Relaxed surfaces of In3Te2 (R-3m)

Miller indices refer to the conventional cell with roughly a = 4.3 Å, c = 85.5 Å. A slab's termination, or an adsorbate's site, needn't be the most stable one. Unless it was free, the lattice is the bulk crystal's, which may come from another functional.

A (0001) slab (9 In and 6 Te atoms), relaxed in RPBE:
15
Lattice="4.3017 0 0 -2.1508 3.7254 0 0 0 40.2047" pbc="T T F"
Te 0 0 6.373
In 0 2.484 7.886
In 2.151 1.242 10.081
Te 0 0 12.152
In 0 2.484 13.986
In 2.151 1.242 16.173
Te 0 0 17.932
In 0 2.484 20.102
Te 2.151 1.242 22.272
In 0 0 24.032
In 0 2.484 26.218
Te 2.151 1.242 28.053
In 0 0 30.124
In 0 2.484 32.319
Te 2.151 1.242 33.831

A (0001) slab with CO added as an adsorbate (1 C, 27 In, 1 O and 18 Te atoms), relaxed in RPBE with the first 39 atoms held:
47
Lattice="0 7.4507 0 -6.4525 3.7254 0 0 0 40.2047" pbc="T T F"
Te 0 0 5.123
Te -2.151 3.725 5.123
Te -4.302 7.451 5.123
In -4.302 2.484 6.636
In 0 2.484 6.636
In -2.151 6.209 6.636
In -2.151 1.242 8.831
In -4.302 4.967 8.831
In 0 4.967 8.831
Te 0 0 10.902
Te -2.151 3.725 10.902
Te -4.302 7.451 10.902
In -4.302 2.484 12.736
In 0 2.484 12.736
In -2.151 6.209 12.736
In -2.151 1.242 14.923
In -4.302 4.967 14.923
In 0 4.967 14.923
Te 0 0 16.682
Te -2.151 3.725 16.682
Te -4.302 7.451 16.682
In -4.302 2.484 18.852
In 0 2.484 18.852
In -2.151 6.209 18.852
Te -2.151 1.242 21.022
Te -4.302 4.967 21.022
Te 0 4.967 21.022
In 0 0 22.782
In -2.151 3.725 22.782
In -4.302 7.451 22.782
In -4.302 2.484 24.968
In 0 2.484 24.968
In -2.151 6.209 24.968
Te -2.151 1.242 26.803
Te -4.302 4.967 26.803
Te 0 4.967 26.803
In 0 0 28.874
In -2.151 3.725 28.874
In -4.302 7.451 28.874
In -4.303 2.484 31.066
In -0.001 2.485 31.065
In -2.151 6.21 31.066
Te -2.151 1.243 32.578
Te -4.302 4.969 32.576
Te -0.001 4.968 32.578
C -4.4 4.912 37.216
O -4.38 5.949 37.689

A (0001) slab with CO2H added as an adsorbate (1 C, 1 H, 27 In, 2 O and 18 Te atoms), relaxed in RPBE with the first 39 atoms held:
49
Lattice="0 7.4507 0 -6.4525 3.7254 0 0 0 40.2047" pbc="T T F"
Te 0 0 5.123
Te -2.151 3.725 5.123
Te -4.302 7.451 5.123
In -4.302 2.484 6.636
In 0 2.484 6.636
In -2.151 6.209 6.636
In -2.151 1.242 8.831
In -4.302 4.967 8.831
In 0 4.967 8.831
Te 0 0 10.902
Te -2.151 3.725 10.902
Te -4.302 7.451 10.902
In -4.302 2.484 12.736
In 0 2.484 12.736
In -2.151 6.209 12.736
In -2.151 1.242 14.923
In -4.302 4.967 14.923
In 0 4.967 14.923
Te 0 0 16.682
Te -2.151 3.725 16.682
Te -4.302 7.451 16.682
In -4.302 2.484 18.852
In 0 2.484 18.852
In -2.151 6.209 18.852
Te -2.151 1.242 21.022
Te -4.302 4.967 21.022
Te 0 4.967 21.022
In 0 0 22.782
In -2.151 3.725 22.782
In -4.302 7.451 22.782
In -4.302 2.484 24.968
In 0 2.484 24.968
In -2.151 6.209 24.968
Te -2.151 1.242 26.803
Te -4.302 4.967 26.803
Te 0 4.967 26.803
In 0 0 28.874
In -2.151 3.725 28.874
In -4.302 7.451 28.874
In -0.16 2.577 31.029
In -1.988 6.307 31.05
In -4.285 9.731 31.06
Te -4.317 4.973 32.445
Te -2.129 1.238 32.714
Te -6.439 8.677 32.721
H -5.299 6.702 34.561
C -4.363 5.028 34.75
O -4.963 6.108 35.269
O -3.871 4.141 35.383

A (0001) slab with CO2H added as an adsorbate (1 C, 1 H, 27 In, 2 O and 18 Te atoms), relaxed in RPBE with the first 39 atoms held:
49
Lattice="0 7.4507 0 -6.4525 3.7254 0 0 0 40.2047" pbc="T T F"
Te 0 0 5.123
Te -2.151 3.725 5.123
Te -4.302 7.451 5.123
In -4.302 2.484 6.636
In 0 2.484 6.636
In -2.151 6.209 6.636
In -2.151 1.242 8.831
In -4.302 4.967 8.831
In 0 4.967 8.831
Te 0 0 10.902
Te -2.151 3.725 10.902
Te -4.302 7.451 10.902
In -4.302 2.484 12.736
In 0 2.484 12.736
In -2.151 6.209 12.736
In -2.151 1.242 14.923
In -4.302 4.967 14.923
In 0 4.967 14.923
Te 0 0 16.682
Te -2.151 3.725 16.682
Te -4.302 7.451 16.682
In -4.302 2.484 18.852
In 0 2.484 18.852
In -2.151 6.209 18.852
Te -2.151 1.242 21.022
Te -4.302 4.967 21.022
Te 0 4.967 21.022
In 0 0 22.782
In -2.151 3.725 22.782
In -4.302 7.451 22.782
In -4.302 2.484 24.968
In 0 2.484 24.968
In -2.151 6.209 24.968
Te -2.151 1.242 26.803
Te -4.302 4.967 26.803
Te 0 4.967 26.803
In 0 0 28.874
In -2.151 3.725 28.874
In -4.302 7.451 28.874
In -3.929 2.292 31.196
In -2.51 6.013 31.182
Te -6.443 7.968 31.341
Te -4.045 4.438 33.18
Te -2.389 8.152 33.164
In -6.448 5.959 33.445
C -0.143 3.124 35.542
O -5.466 7.56 35.856
O -1.08 2.988 36.298
H -5.584 7.906 36.77
